Relaxed surfaces of AgLaNb2O7 (P4/mmm)

Miller indices refer to the conventional cell with roughly a = 3.9 Å, c = 12.2 Å. A slab's termination, or an adsorbate's site, needn't be the most stable one. Unless it was free, the lattice is the bulk crystal's, which may come from another functional.

A (100) slab (6 Ag, 6 La, 12 Nb and 42 O atoms), relaxed in r2SCAN with the first 28 atoms held:
66
Lattice="7.7766 0 0 0 12.1244 0 0 0 27.3049" pbc="T T F"
La 1.944 0 11.708
La 5.832 0 11.708
O 0 1.831 11.708
O 3.888 1.831 11.708
O 0 10.294 11.708
O 3.888 10.294 11.708
O 0 0 13.652
O 3.888 0 13.652
O 1.944 1.831 13.652
O 5.832 1.831 13.652
Nb 0 2.258 13.652
Nb 3.888 2.258 13.652
O 0 4.035 13.652
O 3.888 4.035 13.652
Ag 0 6.062 13.652
Ag 3.888 6.062 13.652
O 0 8.089 13.652
O 3.888 8.089 13.652
Nb 0 9.866 13.652
Nb 3.888 9.866 13.652
O 1.944 10.294 13.652
O 5.832 10.294 13.652
La 1.944 0 15.597
La 5.832 0 15.597
O 0 1.831 15.597
O 3.888 1.831 15.597
O 0 10.294 15.597
O 3.888 10.294 15.597
La 5.832 11.295 7.821
O 4.057 9.865 8.035
O 7.608 9.865 8.035
O 0.235 3.721 8.76
O 3.653 3.721 8.76
O 4.352 0.557 9.062
O 7.313 0.557 9.062
Ag 0.328 5.695 9.357
Ag 3.56 5.695 9.357
Nb 3.919 2.236 9.756
Nb 7.746 2.236 9.756
Nb 0.066 9.453 9.806
Nb 3.822 9.453 9.806
O 0.114 7.68 9.929
O 3.774 7.68 9.929
O 1.944 10.083 9.95
O 1.944 1.745 9.992
O 5.832 10.184 9.968
O 5.832 2.522 10.141
O 1.944 9.602 17.164
O 1.944 1.941 17.337
O 5.832 10.379 17.313
O 5.832 2.042 17.355
O 4.002 4.444 17.376
O 7.663 4.444 17.376
Nb 3.954 2.672 17.499
Nb 7.711 2.672 17.499
Nb 0.03 9.888 17.549
Nb 3.858 9.888 17.549
Ag 4.217 6.43 17.948
Ag 7.448 6.43 17.948
O 0.463 11.567 18.243
O 3.425 11.567 18.243
O 4.124 8.403 18.545
O 7.541 8.403 18.545
O 0.169 2.259 19.27
O 3.719 2.259 19.27
La 1.944 0.83 19.484

A (100) slab (3 Ag, 3 La, 6 Nb and 21 O atoms), relaxed in r2SCAN with the first 11 atoms held:
33
Lattice="3.8883 0 0 0 12.1244 0 0 0 25.3607" pbc="T T F"
O 0 0 11.708
O 1.944 1.831 11.708
Nb 0 2.258 11.708
O 0 4.035 11.708
Ag 0 6.062 11.708
O 0 8.089 11.708
Nb 0 9.866 11.708
O 1.944 10.294 11.708
La 1.944 0 13.652
O 0 1.831 13.652
O 0 10.294 13.652
O 1.944 1.862 7.519
O 0 3.944 7.55
O 0 8.18 7.55
O 1.944 10.263 7.519
Ag 0 6.062 7.587
Nb 0 2.166 7.828
Nb 0 9.959 7.828
O 0 0 8.036
La 1.944 0 9.742
O 0 1.985 9.679
O 0 10.139 9.679
O 0 0 15.431
O 1.944 1.802 15.561
O 1.944 10.322 15.561
Nb 0 2.239 15.728
Ag 0 6.062 15.7
Nb 0 9.885 15.728
O 0 4.026 15.764
O 0 8.098 15.764
La 1.944 0 17.296
O 0 1.58 17.513
O 0 10.544 17.513

A (101) slab (3 Ag, 3 La, 6 Nb and 21 O atoms), relaxed in r2SCAN with the first 13 atoms held:
33
Lattice="3.8883 0 0 0 12.7327 0 0 0 26.6876" pbc="T T F"
O 0 6.516 11.523
O 0 12.695 11.463
Nb 0 8.207 12.065
O 1.944 8.615 12.196
O 0 10.358 12.755
O 1.944 12.101 13.314
Nb 0 12.508 13.444
O 0 1.468 13.987
O 0 8.021 14.047
Ag 0 3.398 14.606
La 1.944 9.764 14.606
O 0 5.328 15.225
O 0 11.507 15.165
O 0 9.623 6.788
Nb 0 10.357 8.314
O 0 12.326 8.32
O 1.944 10.356 8.772
O 0 2.725 9.644
Nb 0 0.927 9.717
O 1.944 0.625 9.937
O 0 9.401 10.341
Ag 0 4.619 10.568
La 1.944 10.874 11.1
Nb 0 7.02 15.824
O 1.944 7.438 15.875
O 0 9.177 16.307
Ag 0 1.416 16.362
O 1.944 10.792 17.027
Nb 0 11.11 17.335
O 0 7.012 17.754
O 0 0.078 17.944
La 1.944 8.504 18.1
O 0 9.945 18.818

A (201) slab (6 Ag, 6 La, 12 Nb and 42 O atoms), relaxed in r2SCAN with the first 24 atoms held:
66
Lattice="3.8883 0 0 0 24.5586 0 0 0 26.8368" pbc="T T F"
Ag 0 5.37 11.338
O 0 7.372 11.659
Nb 0 9.126 11.941
O 1.944 9.548 12.008
O 0 21.828 12.008
O 0 11.356 12.298
La 1.944 23.635 12.298
O 0 0.884 12.588
O 1.944 13.163 12.588
Nb 0 13.586 12.656
O 0 15.34 12.937
Ag 0 17.342 13.258
O 0 19.343 13.579
O 0 9.241 13.928
Nb 0 21.098 13.86
O 1.944 21.52 13.928
La 1.944 11.048 14.218
O 0 23.327 14.218
O 1.944 0.576 14.508
O 0 12.856 14.508
Nb 0 0.999 14.575
O 0 2.753 14.857
Ag 0 4.755 15.178
O 0 6.756 15.498
O 0 9.624 6.573
O 0 12.575 7.616
Nb 0 10.624 7.945
O 0 22.611 8.268
O 1.944 10.724 8.377
O 0 15.846 8.363
O 0 1.219 8.725
La 1.944 24.141 8.718
Nb 0 14.098 8.791
Ag 0 17.858 8.951
O 1.944 13.849 9.065
O 0 19.892 9.524
Nb 0 21.643 9.899
O 0 10.012 10.06
O 1.944 22.076 10.145
O 0 23.903 10.544
Nb 0 1.603 10.572
La 1.944 11.626 10.603
O 1.944 1.14 10.699
O 0 13.406 10.67
O 0 3.373 10.868
O 1.944 8.96 15.822
Nb 0 8.548 15.858
O 0 21.042 15.897
O 0 10.748 15.983
La 1.944 22.976 16.117
O 1.944 12.547 16.388
O 0 0.378 16.525
Nb 0 12.97 16.573
O 0 14.731 16.937
Ag 0 16.749 17.262
Ag 0 3.505 17.476
O 0 8.852 17.743
O 0 18.784 17.693
Nb 0 20.564 17.703
La 1.944 10.498 17.791
O 0 22.725 17.807
O 1.944 20.836 18.052
O 0 12.018 18.241
Nb 0 0.172 18.4
O 1.944 24.415 18.697
O 0 1.918 18.844

A (110) slab (4 Ag, 4 La, 8 Nb and 28 O atoms), relaxed in r2SCAN with the first 18 atoms held:
44
Lattice="5.4989 0 0 0 12.1244 0 0 0 26.6377" pbc="T T F"
O 0 0 11.944
La 2.749 0 11.944
Nb 0 2.258 11.944
O 0 4.035 11.944
Ag 0 6.062 11.944
O 0 8.089 11.944
Nb 0 9.866 11.944
O 1.375 1.831 13.319
O 4.124 1.831 13.319
O 1.375 10.294 13.319
O 4.124 10.294 13.319
La 0 0 14.694
O 2.749 0 14.694
Nb 2.749 2.258 14.694
O 2.749 4.035 14.694
Ag 2.749 6.062 14.694
O 2.749 8.089 14.694
Nb 2.749 9.866 14.694
O 1.395 9.897 8.045
O 4.104 9.897 8.045
O 2.749 0.67 8.293
O 2.749 3.717 8.294
La 0 11.393 8.822
Ag 2.749 5.677 8.903
Nb 2.749 2.189 9.25
Nb 2.749 9.397 9.192
O 2.749 7.62 9.479
O 1.352 1.869 10.495
O 4.147 1.869 10.495
O 1.43 10.345 10.603
O 4.069 10.345 10.603
O 1.319 1.779 16.035
O 4.179 1.779 16.035
O 1.397 10.256 16.143
O 4.102 10.256 16.143
O 0 4.504 17.158
Nb 0 2.727 17.446
Nb 0 9.935 17.388
Ag 0 6.448 17.734
La 2.749 0.732 17.815
O 0 8.407 18.344
O 0 11.455 18.344
O 1.354 2.228 18.592
O 4.145 2.228 18.592
